Relaxed structures: ZnN6

Hydrostatic pressure was applied to ZnN6. The atoms and the lattice relaxed at each pressure.

ZnN6 (C2), relaxed in r2SCAN (VASP):
{"group": "C2", "cell": {"a": 10.931, "b": 5.61, "c": 7.171, "beta": 117.4}, "sites": [["N", "2a", 0, 0.426, 0], ["N", "2a", 0, 0.6296, 0], ["N", "2a", 0, 0.8479, 0], ["N", "2b", 0, 0.1765, 0.5], ["N", "4c", 0.0858, 0.1859, 0.675], ["N", "4c", 0.1553, 0.6671, 0.4918], ["N", "4c", 0.1872, 0.6807, 0.6676], ["N", "4c", 0.2186, 0.6998, 0.8537], ["Zn", "4c", 0.1412, 0.9928, 0.9313]]}

ZnN6 (C2), at 2 GPa, relaxed in r2SCAN (VASP):
{"group": "C2", "cell": {"a": 11.062, "b": 5.346, "c": 6.533, "beta": 111.01}, "sites": [["N", "2a", 0, 0.3961, 0], ["N", "2a", 0, 0.6099, 0], ["N", "2a", 0, 0.8371, 0], ["N", "2b", 0, 0.1848, 0.5], ["N", "4c", 0.0911, 0.1935, 0.6619], ["N", "4c", 0.1606, 0.6656, 0.4593], ["N", "4c", 0.1942, 0.6822, 0.646], ["N", "4c", 0.226, 0.7065, 0.8437], ["Zn", "4c", 0.1431, 0.0045, 0.9384]]}

ZnN6 (C2), at 2 GPa, relaxed in PBEsol (VASP):
{"group": "C2", "cell": {"a": 11.053, "b": 5.318, "c": 6.503, "beta": 110.48}, "sites": [["N", "2a", 0, 0.3925, 0], ["N", "2a", 0, 0.6084, 0], ["N", "2a", 0, 0.8371, 0], ["N", "2b", 0, 0.1847, 0.5], ["N", "4c", 0.091, 0.1936, 0.6618], ["N", "4c", 0.1638, 0.6646, 0.4593], ["N", "4c", 0.1962, 0.6821, 0.6469], ["N", "4c", 0.2269, 0.7077, 0.8449], ["Zn", "4c", 0.1428, 0.0069, 0.9382]]}

ZnN6 (C2), at 4 GPa, relaxed in r2SCAN (VASP):
{"group": "C2", "cell": {"a": 11.74, "b": 5.195, "c": 5.556, "beta": 101.71}, "sites": [["N", "2a", 0, 0.3942, 0], ["N", "2a", 0, 0.6145, 0], ["N", "2a", 0, 0.8472, 0], ["N", "2b", 0, 0.1728, 0.5], ["N", "4c", 0.0944, 0.1788, 0.6202], ["N", "4c", 0.1699, 0.6679, 0.4077], ["N", "4c", 0.202, 0.6804, 0.6158], ["N", "4c", 0.231, 0.7069, 0.8369], ["Zn", "4c", 0.146, 0.0179, 0.9498]]}

ZnN6 (C2), at 4 GPa, relaxed in PBEsol (VASP):
{"group": "C2", "cell": {"a": 11.391, "b": 5.167, "c": 5.83, "beta": 104.03}, "sites": [["N", "2a", 0, 0.3813, 0], ["N", "2a", 0, 0.6038, 0], ["N", "2a", 0, 0.8378, 0], ["N", "2b", 0, 0.1804, 0.5], ["N", "4c", 0.0944, 0.1877, 0.637], ["N", "4c", 0.1674, 0.6679, 0.4219], ["N", "4c", 0.2006, 0.6824, 0.6236], ["N", "4c", 0.2309, 0.7096, 0.8371], ["Zn", "4c", 0.1448, 0.0172, 0.9469]]}

ZnN6 (C2), at 6 GPa, relaxed in r2SCAN (VASP):
{"group": "C2", "cell": {"a": 11.85, "b": 5.11, "c": 5.322, "beta": 100.07}, "sites": [["N", "2a", 0, 0.3891, 0], ["N", "2a", 0, 0.6131, 0], ["N", "2a", 0, 0.8488, 0], ["N", "2b", 0, 0.1717, 0.5], ["N", "4c", 0.0952, 0.1768, 0.6068], ["N", "4c", 0.1715, 0.6702, 0.3903], ["N", "4c", 0.2019, 0.6801, 0.6059], ["N", "4c", 0.2287, 0.7041, 0.835], ["Zn", "4c", 0.1458, 0.0238, 0.9547]]}

ZnN6 (C2), at 6 GPa, relaxed in PBEsol (VASP):
{"group": "C2", "cell": {"a": 11.667, "b": 5.086, "c": 5.397, "beta": 100.52}, "sites": [["N", "2a", 0, 0.3813, 0], ["N", "2a", 0, 0.6073, 0], ["N", "2a", 0, 0.8443, 0], ["N", "2b", 0, 0.1746, 0.5], ["N", "4c", 0.0957, 0.1805, 0.6148], ["N", "4c", 0.1702, 0.6702, 0.3935], ["N", "4c", 0.2016, 0.6809, 0.6075], ["N", "4c", 0.2294, 0.7065, 0.834], ["Zn", "4c", 0.1456, 0.0244, 0.9541]]}
